Relaxed surfaces of Tl2Rh2O7 (Fd-3m)

Miller indices refer to the conventional cell with roughly a = 10.1 Å. A slab's termination, or an adsorbate's site, needn't be the most stable one. Unless it was free, the lattice is the bulk crystal's, which may come from another functional.

A (111) slab (28 O, 8 Rh and 8 Tl atoms, net moment 8 μB), relaxed in r2SCAN with the first 22 atoms held:
44
Lattice="7.1755 0 0 -3.5878 6.2142 0 0 0 24.6529" pbc="T T F"
O 1.794 1.416 6.025
O 0.33 3.952 6.025
O 3.258 3.952 6.025
O 5.382 1.036 6.161
Rh 1.794 3.107 6.859
Tl 3.634 0.027 6.972
Tl 7.129 0.027 6.972
Tl 5.382 3.053 6.972
O -1.794 5.178 7.602
O 0.324 2.258 7.97
O 3.264 2.258 7.97
O 1.794 4.805 7.97
O 3.916 0.19 9.416
O 6.847 0.19 9.416
O 5.382 2.728 9.416
Rh 0 2.071 9.88
Rh 3.588 2.071 9.88
Tl -1.794 5.178 9.88
Rh 1.794 5.178 9.88
O 1.794 1.415 10.344
O 0.329 3.953 10.344
O 3.259 3.953 10.344
O -0.336 1.877 11.797
O 3.924 1.877 11.797
O 1.794 5.567 11.797
O -1.794 5.178 12.114
Rh 5.382 1.036 12.806
Tl 1.794 1.057 12.787
Tl 0.019 4.132 12.787
Tl 3.569 4.132 12.787
O 1.794 3.107 13.522
O 3.88 0.169 13.773
O 6.883 0.169 13.773
O 5.382 2.77 13.773
O 1.794 0.679 15.325
O -0.309 4.321 15.325
O 3.896 4.321 15.325
Rh 3.635 0.027 15.658
Rh 7.128 0.027 15.658
Rh 5.382 3.053 15.658
Tl 1.794 3.107 15.827
O -0.376 1.854 16.14
O 3.964 1.854 16.14
O 1.794 5.613 16.14

A (111) slab (28 O, 8 Rh and 8 Tl atoms, net moment 8 μB), relaxed in r2SCAN with the first 22 atoms held:
44
Lattice="7.1755 0 0 -3.5878 6.2142 0 0 0 24.6529" pbc="T T F"
O -0.376 1.854 6.001
O 3.964 1.854 6.001
O 1.794 5.613 6.001
Tl 1.794 3.107 6.335
Rh 3.636 0.028 6.485
Rh 7.127 0.028 6.485
Rh 5.382 3.051 6.485
O 1.794 0.679 6.83
O -0.309 4.321 6.83
O 3.897 4.321 6.83
O 3.879 0.168 8.372
O 6.885 0.168 8.372
O 5.382 2.771 8.372
O 1.794 3.107 8.642
Tl 1.794 1.036 9.343
Rh 5.382 1.036 9.343
Tl 0 4.143 9.343
Tl 3.588 4.143 9.343
O -1.794 5.178 10.076
O -0.329 1.882 10.344
O 3.916 1.882 10.344
O 1.794 5.558 10.344
O 1.794 1.404 11.813
O 0.319 3.959 11.813
O 3.269 3.959 11.813
Rh 0.004 2.074 12.259
Rh 3.584 2.074 12.259
Tl -1.794 5.178 12.312
Rh 1.794 5.174 12.259
O 3.903 0.182 12.711
O 6.86 0.182 12.711
O 5.382 2.743 12.711
O 0.32 2.256 14.175
O 3.268 2.256 14.175
O 1.794 4.809 14.175
O -1.794 5.178 14.592
Tl 3.643 0.032 15.165
Tl 7.121 0.032 15.165
Tl 5.382 3.044 15.165
Rh 1.794 3.107 15.292
O 5.382 1.036 15.999
O 1.794 1.425 16.125
O 0.337 3.948 16.125
O 3.251 3.948 16.125

A (111) slab with OH added as an adsorbate (1 H, 29 O, 8 Rh and 8 Tl atoms, net moment 9 μB), relaxed in r2SCAN with the first 22 atoms held:
46
Lattice="7.1755 0 0 -3.5878 6.2142 0 0 0 24.6529" pbc="T T F"
O 1.794 1.416 6.025
O 0.33 3.952 6.025
O 3.258 3.952 6.025
O 5.382 1.036 6.161
Rh 1.794 3.107 6.859
Tl 3.634 0.027 6.972
Tl 7.129 0.027 6.972
Tl 5.382 3.053 6.972
O -1.794 5.178 7.602
O 0.324 2.258 7.97
O 3.264 2.258 7.97
O 1.794 4.805 7.97
O 3.916 0.19 9.416
O 6.847 0.19 9.416
O 5.382 2.728 9.416
Rh 0 2.071 9.88
Rh 3.588 2.071 9.88
Tl -1.794 5.178 9.88
Rh 1.794 5.178 9.88
O 1.794 1.415 10.344
O 0.329 3.953 10.344
O 3.259 3.953 10.344
O -0.333 1.875 11.794
O 3.926 1.879 11.787
O 1.794 5.567 11.791
O -1.799 5.179 12.109
Tl 1.757 1.044 12.824
Rh 5.388 1.032 12.791
Tl 0.017 4.131 12.788
Tl 3.561 4.173 12.826
O 1.8 3.106 13.514
O 3.88 0.177 13.753
O 6.833 0.185 13.814
O 5.385 2.76 13.761
O 1.818 0.666 15.253
O -0.291 4.309 15.286
O 3.93 4.298 15.281
Rh 3.65 0.01 15.632
Rh 5.408 3.036 15.642
Tl 1.814 3.1 15.84
Rh -3.575 6.2 15.758
O 3.985 1.833 16.109
O 1.809 5.576 16.14
O -0.346 1.858 16.163
O -2.923 5.863 17.552
H 0.153 0.199 18.159

A (111) slab with O2H added as an adsorbate (1 H, 30 O, 8 Rh and 8 Tl atoms, net moment 9 μB), relaxed in r2SCAN with the first 22 atoms held:
47
Lattice="7.1755 0 0 -3.5878 6.2142 0 0 0 24.6529" pbc="T T F"
O 1.794 1.416 6.025
O 0.33 3.952 6.025
O 3.258 3.952 6.025
O 5.382 1.036 6.161
Rh 1.794 3.107 6.859
Tl 3.634 0.027 6.972
Tl 7.129 0.027 6.972
Tl 5.382 3.053 6.972
O -1.794 5.178 7.602
O 0.324 2.258 7.97
O 3.264 2.258 7.97
O 1.794 4.805 7.97
O 3.916 0.19 9.416
O 6.847 0.19 9.416
O 5.382 2.728 9.416
Rh 0 2.071 9.88
Rh 3.588 2.071 9.88
Tl -1.794 5.178 9.88
Rh 1.794 5.178 9.88
O 1.794 1.415 10.344
O 0.329 3.953 10.344
O 3.259 3.953 10.344
O -0.337 1.877 11.791
O 3.929 1.879 11.791
O 1.803 5.569 11.795
O -1.793 5.186 12.112
Tl 1.773 1.049 12.814
Rh 5.387 1.046 12.8
Tl -0.011 4.111 12.817
Tl 3.581 4.12 12.794
O 1.79 3.108 13.51
O 3.907 0.185 13.776
O 6.858 0.233 13.811
O 5.398 2.729 13.8
O 3.902 4.344 15.169
O -0.294 4.358 15.247
O 1.826 0.677 15.285
Rh 3.668 0.043 15.658
Rh -1.814 3.167 15.733
Rh -3.576 6.211 15.7
Tl 1.752 3.084 15.819
O 3.949 1.912 16.133
O -0.356 1.874 16.169
O 1.813 5.592 16.177
O -1.843 4.195 17.488
O -2.843 5.256 17.582
H 3.559 4.784 17.928

A (111) slab with O2H added as an adsorbate (1 H, 30 O, 8 Rh and 8 Tl atoms, net moment 9 μB), relaxed in r2SCAN with the first 22 atoms held:
47
Lattice="7.1755 0 0 -3.5878 6.2142 0 0 0 24.6529" pbc="T T F"
O 1.794 1.416 6.025
O 0.33 3.952 6.025
O 3.258 3.952 6.025
O 5.382 1.036 6.161
Rh 1.794 3.107 6.859
Tl 3.634 0.027 6.972
Tl 7.129 0.027 6.972
Tl 5.382 3.053 6.972
O -1.794 5.178 7.602
O 0.324 2.258 7.97
O 3.264 2.258 7.97
O 1.794 4.805 7.97
O 3.916 0.19 9.416
O 6.847 0.19 9.416
O 5.382 2.728 9.416
Rh 0 2.071 9.88
Rh 3.588 2.071 9.88
Tl -1.794 5.178 9.88
Rh 1.794 5.178 9.88
O 1.794 1.415 10.344
O 0.329 3.953 10.344
O 3.259 3.953 10.344
O -0.34 1.877 11.789
O 3.925 1.88 11.797
O 1.782 5.568 11.794
O -1.784 5.179 12.114
Tl 1.825 1.05 12.798
Rh 5.382 1.042 12.801
Tl 0.01 4.112 12.794
Tl 3.604 4.101 12.818
O 1.795 3.1 13.514
O 3.902 0.237 13.813
O 6.878 0.172 13.756
O 5.38 2.715 13.814
O -0.308 4.343 15.17
O 3.889 4.342 15.238
O 1.776 0.674 15.316
Rh 7.111 0.036 15.636
Rh -1.762 3.157 15.735
Rh 0.009 6.209 15.697
Tl 1.821 3.092 15.831
O -0.343 1.906 16.131
O 1.799 5.586 16.118
O 3.952 1.861 16.19
O -1.76 4.111 17.49
O -0.663 5.101 17.598
H -1.049 5.663 18.285
